Relaxed crystal structures

Li2CoSiO4 (Pc), relaxed in r2SCAN+U:
{"group": "Pn", "cell": {"a": 6.23, "b": 5.339, "c": 4.936, "beta": 90.15}, "sites": [["Li", "2a", 0.75, 0.3225, 0.99], ["Li", "2a", 0.4981, 0.8427, 0.9892], ["Co", "2a", 0.2432, 0.3313, 0.9913], ["Si", "2a", -0.002, 0.828, -0.0033], ["O", "2a", 0.2149, 0.6864, 0.8868], ["O", "2a", 0.781, 0.6817, 0.8932], ["O", "2a", -0.0032, 0.1177, 0.8883], ["O", "2a", 0.4992, 0.1776, 0.8281]]}

CoGaAlO4 (Imma), relaxed in r2SCAN+U:
{"group": "Imma", "cell": {"a": 5.857, "b": 5.774, "c": 8.248}, "sites": [["Co", "4e", 0, 0.25, 0.1235], ["Al", "4b", 0, 0, 0.5], ["Ga", "4d", 0.25, 0.25, 0.75], ["O", "8h", 0, 0.979, 0.2681], ["O", "8i", 0.2821, 0.25, 0.9907]]}
